Relaxed crystal structures

Au2Al3Si5 (I-42m), relaxed in r2SCAN:
{"group": "I-42m", "cell": {"a": 5.84, "c": 11.203}, "sites": [["Au", "4d", 0, 0.5, 0.25], ["Al", "2a", 0, 0, 0], ["Al", "4c", 0, 0.5, 0], ["Si", "2b", 0, 0, 0.5], ["Si", "8i", 0.237, 0.237, 0.3695]]}

Au2Al3Si5 (Cmm2), relaxed in r2SCAN:
{"group": "Cmm2", "cell": {"a": 8.011, "b": 8.23, "c": 5.968}, "sites": [["Si", "2a", 0, 0, 0], ["Al", "2b", 0, 0.5, 0.0139], ["Al", "4c", 0.25, 0.25, 0.457], ["Si", "4d", 0.2419, 0, 0.2345], ["Si", "4e", 0, 0.2463, 0.7491], ["Au", "4d", 0.257, 0, 0.7217]]}

Au2Al3Si5 (Cmcm), relaxed in r2SCAN:
{"group": "Cmcm", "cell": {"a": 4.099, "b": 48.384, "c": 3.935}, "sites": [["Si", "4c", 0, 0.0139, 0.25], ["Si", "4c", 0, 0.5405, 0.25], ["Si", "4c", 0, 0.4318, 0.25], ["Si", "4c", 0, 0.905, 0.25], ["Si", "4c", 0, 0.1222, 0.25], ["Au", "4c", 0, 0.6505, 0.25], ["Al", "4c", 0, 0.1814, 0.25], ["Al", "4c", 0, 0.3151, 0.25], ["Au", "4c", 0, 0.7835, 0.25], ["Al", "4c", 0, 0.2515, 0.25]]}

Au2Al3Si5 (P3), relaxed in r2SCAN:
{"group": "P3", "cell": {"a": 7.555, "c": 31.281}, "sites": [["Au", "1a", 0, 0, -0.0004], ["Au", "1b", "1/3", "2/3", -0.0009], ["Au", "1c", "2/3", "1/3", 0], ["Al", "3d", 0.3321, -0.0014, 0.0247], ["Al", "1a", 0, 0, 0.0821], ["Al", "1b", "1/3", "2/3", 0.0821], ["Al", "1c", "2/3", "1/3", 0.0827], ["Au", "3d", 0.3333, -0.0006, 0.1083], ["Al", "3d", 0.6675, -0.0002, 0.1335], ["Al", "3d", 0.3499, 0.019, 0.1916], ["Au", "3d", 0.2915, 0.3312, 0.2155], ["Au", "1c", "2/3", "1/3", 0.2223], ["Al", "3d", 0.6668, 0.0001, 0.9741], ["Al", "1a", 0, 0, 0.9172], ["Al", "1b", "1/3", "2/3", 0.9165], ["Al", "1c", "2/3", "1/3", 0.9172], ["Au", "3d", 0.6706, 0.0034, 0.8905], ["Al", "3d", 0.3336, -0.0029, 0.8675], ["Al", "3d", 0.691, 0.0176, 0.8065], ["Au", "3d", 0.6432, 0.6619, 0.7878], ["Si", "1c", "2/3", "1/3", 0.2993], ["Si", "3d", 0.176, 0.3314, 0.2897], ["Si", "1a", 0, 0, 0.317], ["Si", "3d", 0.4868, -0.009, 0.3183], ["Si", "1a", 0, 0, 0.3928], ["Si", "3d", 0.4931, -0.0023, 0.3937], ["Si", "1b", "1/3", "2/3", 0.4205], ["Si", "3d", 0.838, 0.6667, 0.4192], ["Si", "1b", "1/3", "2/3", 0.4952], ["Si", "3d", 0.834, 0.666, 0.4947], ["Si", "1c", "2/3", "1/3", 0.5215], ["Si", "3d", 0.1662, 0.3332, 0.5206], ["Si", "1c", "2/3", "1/3", 0.5974], ["Si", "3d", 0.1692, 0.334, 0.5957], ["Si", "1a", 0, 0, 0.6208], ["Si", "3d", 0.4957, -0.0024, 0.6225], ["Si", "1a", 0, 0, 0.6954], ["Si", "3d", 0.4849, -0.0044, 0.6985], ["Si", "1b", "1/3", "2/3", 0.731], ["Si", "3d", 0.8516, 0.6711, 0.7233]]}

Au2Al3Si5 (P-3m1), relaxed in r2SCAN:
{"group": "P-3m1", "cell": {"a": 3.963, "c": 114.622}, "sites": [["Al", "2d", "1/3", "2/3", 0.9931], ["Au", "2d", "1/3", "2/3", 0.0163], ["Al", "2c", 0, 0, 0.0256], ["Al", "2d", "1/3", "2/3", 0.0394], ["Au", "2c", 0, 0, 0.0485], ["Al", "2d", "1/3", "2/3", 0.9393], ["Au", "2c", 0, 0, 0.0728], ["Al", "2d", "1/3", "2/3", 0.0818], ["Al", "2c", 0, 0, 0.0957], ["Au", "2d", "1/3", "2/3", 0.1046], ["Al", "2d", "1/3", "2/3", 0.8832], ["Au", "2d", "1/3", "2/3", 0.129], ["Al", "2c", 0, 0, 0.1379], ["Al", "2d", "1/3", "2/3", 0.1519], ["Au", "2c", 0, 0, 0.1608], ["Al", "2d", "1/3", "2/3", 0.8269], ["Au", "2c", 0, 0, 0.1853], ["Al", "2d", "1/3", "2/3", 0.1945], ["Al", "2c", 0, 0, 0.2088], ["Au", "2d", "1/3", "2/3", 0.2176], ["Si", "2d", "1/3", "2/3", 0.239], ["Si", "2c", 0, 0, 0.2456], ["Si", "2c", 0, 0, 0.2663], ["Si", "2d", "1/3", "2/3", 0.7272], ["Si", "2d", "1/3", "2/3", 0.7066], ["Si", "2d", "1/3", "2/3", 0.2999], ["Si", "2d", "1/3", "2/3", 0.3205], ["Si", "2c", 0, 0, 0.327], ["Si", "2c", 0, 0, 0.3476], ["Si", "2d", "1/3", "2/3", 0.6459], ["Si", "2d", "1/3", "2/3", 0.6253], ["Si", "2d", "1/3", "2/3", 0.3812], ["Si", "2d", "1/3", "2/3", 0.4018], ["Si", "2c", 0, 0, 0.4084], ["Si", "2c", 0, 0, 0.429], ["Si", "2d", "1/3", "2/3", 0.5645], ["Si", "2d", "1/3", "2/3", 0.5439], ["Si", "2d", "1/3", "2/3", 0.4626], ["Si", "2d", "1/3", "2/3", 0.4832], ["Si", "2c", 0, 0, 0.4897]]}

Au2Al3Si5 (P21/m), relaxed in r2SCAN:
{"group": "P2_1/m", "cell": {"a": 6.531, "b": 3.89, "c": 60.982, "beta": 93.83}, "sites": [["Au", "2e", 0.2608, 0.25, 0.0176], ["Al", "2e", -0.008, 0.75, 0.0175], ["Al", "2e", 0.5297, 0.75, 0.0175], ["Au", "2e", 0.7825, 0.75, 0.0525], ["Al", "2e", 0.0513, 0.25, 0.0525], ["Al", "2e", 0.5141, 0.25, 0.0525], ["Au", "2e", 0.3047, 0.25, 0.0876], ["Al", "2e", 0.0358, 0.75, 0.0875], ["Al", "2e", 0.5735, 0.75, 0.0875], ["Au", "2e", 0.8268, 0.75, 0.1226], ["Al", "2e", 0.093, 0.25, 0.1224], ["Al", "2e", 0.56, 0.25, 0.1224], ["Au", "2e", 0.3485, 0.25, 0.1571], ["Al", "2e", 0.0849, 0.75, 0.1575], ["Al", "2e", 0.6119, 0.75, 0.1573], ["Au", "2e", 0.8686, 0.75, 0.1902], ["Al", "2e", 0.1619, 0.25, 0.1953], ["Al", "2e", 0.5775, 0.25, 0.1952], ["Au", "2e", 0.3896, 0.75, 0.2179], ["Au", "2e", 0.8852, 0.25, 0.224], ["Si", "2e", 0.4137, 0.75, 0.2587], ["Si", "2e", 0.9161, 0.25, 0.2629], ["Si", "2e", 0.7533, 0.75, 0.2739], ["Si", "2e", 0.2653, 0.25, 0.2728], ["Si", "2e", 0.7829, 0.75, 0.3128], ["Si", "2e", 0.289, 0.25, 0.3119], ["Si", "2e", 0.1311, 0.75, 0.3248], ["Si", "2e", 0.6302, 0.25, 0.3259], ["Si", "2e", 0.1556, 0.75, 0.3637], ["Si", "2e", 0.6552, 0.25, 0.3645], ["Si", "2e", 0.4991, 0.75, 0.3773], ["Si", "2e", 0.0011, 0.25, 0.3769], ["Si", "2e", 0.5237, 0.75, 0.416], ["Si", "2e", 0.025, 0.25, 0.4157], ["Si", "2e", 0.8693, 0.75, 0.4287], ["Si", "2e", 0.3688, 0.25, 0.429], ["Si", "2e", 0.8934, 0.75, 0.4675], ["Si", "2e", 0.3931, 0.25, 0.4677], ["Si", "2e", 0.2376, 0.75, 0.4807], ["Si", "2e", 0.7382, 0.25, 0.4806]]}

Au2Al3Si5 (P21/m), relaxed in r2SCAN:
{"group": "P2_1/m", "cell": {"a": 6.5, "b": 3.909, "c": 60.206, "beta": 90.67}, "sites": [["Au", "2e", 0.2525, 0.25, 0.0178], ["Al", "2e", 0.9835, 0.75, 0.0177], ["Al", "2e", 0.5207, 0.75, 0.0178], ["Au", "2e", 0.7566, 0.75, 0.0531], ["Al", "2e", 0.0239, 0.25, 0.0532], ["Al", "2e", 0.4878, 0.25, 0.0532], ["Au", "2e", 0.2593, 0.25, 0.0887], ["Al", "2e", -0.0098, 0.75, 0.0888], ["Al", "2e", 0.5275, 0.75, 0.0885], ["Au", "2e", 0.7612, 0.75, 0.1241], ["Al", "2e", 0.029, 0.25, 0.124], ["Al", "2e", 0.4939, 0.25, 0.1242], ["Au", "2e", 0.2646, 0.25, 0.1595], ["Al", "2e", -0.0039, 0.75, 0.1596], ["Al", "2e", 0.5319, 0.75, 0.1594], ["Au", "2e", 0.7645, 0.75, 0.1941], ["Al", "2e", 0.0507, 0.25, 0.1951], ["Al", "2e", 0.4916, 0.25, 0.1964], ["Au", "2e", 0.3931, 0.75, 0.2263], ["Au", "2e", 0.8477, 0.25, 0.2306], ["Si", "2e", 0.7088, 0.75, 0.2485], ["Si", "2e", 0.2154, 0.25, 0.2421], ["Si", "2e", 0.7058, 0.75, 0.2866], ["Si", "2e", 0.2101, 0.25, 0.282], ["Si", "2e", 0.0537, 0.75, 0.2964], ["Si", "2e", 0.5396, 0.25, 0.2982], ["Si", "2e", 0.0541, 0.75, 0.3358], ["Si", "2e", 0.5474, 0.25, 0.3372], ["Si", "2e", 0.3883, 0.75, 0.3503], ["Si", "2e", 0.891, 0.25, 0.349], ["Si", "2e", 0.3929, 0.75, 0.3893], ["Si", "2e", 0.8947, 0.25, 0.3884], ["Si", "2e", 0.7338, 0.75, 0.4017], ["Si", "2e", 0.2316, 0.25, 0.4022], ["Si", "2e", 0.7378, 0.75, 0.441], ["Si", "2e", 0.2364, 0.25, 0.4413], ["Si", "2e", 0.0759, 0.75, 0.4544], ["Si", "2e", 0.5763, 0.25, 0.4542], ["Si", "2e", 0.0805, 0.75, 0.4935], ["Si", "2e", 0.5805, 0.25, 0.4934]]}

Au2Al3Si5 (P2/c), relaxed in r2SCAN:
{"group": "P2/c", "cell": {"a": 51.902, "b": 3.859, "c": 7.666, "beta": 90.68}, "sites": [["Al", "4g", 0.0157, 0.2494, 0.9083], ["Au", "4g", 0.0346, 0.2502, 0.5956], ["Al", "4g", 0.0533, 0.2498, 0.2827], ["Al", "4g", 0.085, 0.2504, 0.5975], ["Au", "4g", 0.1025, 0.2495, 0.2871], ["Al", "4g", 0.1289, 0.2492, 0.9771], ["Au", "4g", 0.1556, 0.2515, 0.2921], ["Al", "4g", 0.1728, 0.2436, 0.6055], ["Al", "4g", 0.2045, 0.312, 0.3023], ["Au", "4g", 0.2226, 0.1815, 0.6103], ["Si", "4g", 0.2505, 1.008, 0.3624], ["Si", "4g", 0.2767, 0.5044, 0.3572], ["Si", "4g", 0.3032, 0.4911, 0.6094], ["Si", "4g", 0.3294, -0.0073, 0.6115], ["Si", "4g", 0.3557, -0.0018, 0.3636], ["Si", "4g", 0.3819, 0.4986, 0.3657], ["Si", "4g", 0.4082, 0.5011, 0.6178], ["Si", "4g", 0.4343, 0.0009, 0.6198], ["Si", "4g", 0.4607, 0.0003, 0.3719], ["Si", "4g", 0.4868, 0.5003, 0.374]]}

Au2Al3 (R-3m), relaxed in r2SCAN:
{"group": "R-3m", "cell": {"a": 4.208, "c": 36.645}, "sites": [["Au", "6c", 0, 0, 0.2856], ["Au", "6c", 0, 0, 0.1427], ["Al", "6c", 0, 0, 0.3567], ["Al", "6c", 0, 0, 0.0726], ["Al", "6c", 0, 0, 0.2152]]}

Au2Al3Si5 (P21/m), relaxed in r2SCAN:
{"group": "P2_1/m", "cell": {"a": 51.668, "b": 3.899, "c": 7.67, "beta": 89.46}, "sites": [["Au", "2e", 0.0171, 0.25, 0.093], ["Au", "2e", 0.0167, 0.75, 0.5965], ["Al", "2e", 0.0346, 0.25, 0.4074], ["Al", "2e", 0.035, 0.75, 0.9064], ["Al", "2e", 0.0666, 0.25, 0.0906], ["Al", "2e", 0.0661, 0.75, 0.5914], ["Au", "2e", 0.0846, 0.25, 0.4076], ["Au", "2e", 0.0859, 0.75, 0.9052], ["Al", "2e", 0.1039, 0.25, 0.7184], ["Al", "2e", 0.103, 0.75, 0.2237], ["Al", "2e", 0.1351, 0.25, 0.407], ["Al", "2e", 0.1359, 0.75, 0.9074], ["Au", "2e", 0.1553, 0.25, 0.7184], ["Au", "2e", 0.153, 0.75, 0.223], ["Al", "2e", 0.1714, 0.25, 0.0433], ["Al", "2e", 0.1747, 0.75, 0.5291], ["Al", "2e", 0.2055, 0.25, 0.7528], ["Al", "2e", 0.2037, 0.75, 0.2346], ["Au", "2e", 0.2217, 0.25, 0.0524], ["Au", "2e", 0.2217, 0.25, 0.4518], ["Si", "2e", 0.2512, 0.75, 1.0186], ["Si", "2e", 0.2499, 0.75, 0.5112], ["Si", "2e", 0.2778, 0.75, 0.2648], ["Si", "2e", 0.2759, 0.75, 0.7616], ["Si", "2e", 0.3037, 0.25, 0.2647], ["Si", "2e", 0.3023, 0.25, 0.7602], ["Si", "2e", 0.3292, 0.25, 1.0084], ["Si", "2e", 0.3298, 0.25, 0.5132], ["Si", "2e", 0.3553, 0.75, 1.0076], ["Si", "2e", 0.3557, 0.75, 0.5108], ["Si", "2e", 0.3817, 0.75, 0.2568], ["Si", "2e", 0.3822, 0.75, 0.7582], ["Si", "2e", 0.4078, 0.25, 0.2553], ["Si", "2e", 0.4082, 0.25, 0.7564], ["Si", "2e", 0.4346, 0.25, 1.0048], ["Si", "2e", 0.4344, 0.25, 0.5036], ["Si", "2e", 0.4606, 0.75, 1.003], ["Si", "2e", 0.4604, 0.75, 0.502], ["Si", "2e", 0.4871, 0.75, 0.2511], ["Si", "2e", 0.4869, 0.75, 0.7506]]}

Au2Al3Si5 (C2/c), relaxed in r2SCAN:
{"group": "C2/c", "cell": {"a": 103.899, "b": 3.901, "c": 7.648, "beta": 93.48}, "sites": [["Au", "8f", 0.1383, 0.0848, 0.2382], ["Au", "8f", 0.1642, 0.2593, 0.2135], ["Au", "8f", 0.1984, 0.2485, 0.9301], ["Au", "8f", 0.2328, 0.2507, 0.6429], ["Al", "8f", 0.1535, 0.2404, 0.522], ["Al", "8f", 0.1732, 0.2466, 0.9084], ["Al", "8f", 0.189, 0.2523, 0.2385], ["Al", "8f", 0.2076, 0.2509, 0.622], ["Al", "8f", 0.2235, 0.2493, 0.9513], ["Al", "8f", 0.242, 0.2495, 0.3347], ["Si", "8f", 0.0066, 0.4997, 0.8804], ["Si", "8f", 0.0196, 0.0003, 0.3911], ["Si", "8f", 0.0328, 0.0002, 0.152], ["Si", "8f", 0.0458, 0.4997, 0.6626], ["Si", "8f", 0.059, 0.498, 0.4235], ["Si", "8f", 0.0719, 0.0025, 0.9342], ["Si", "8f", 0.0852, 0.002, 0.6951], ["Si", "8f", 0.0981, 0.4977, 0.2056], ["Si", "8f", 0.1113, 0.4855, 0.9666], ["Si", "8f", 0.1242, 0.0181, 0.4768]]}
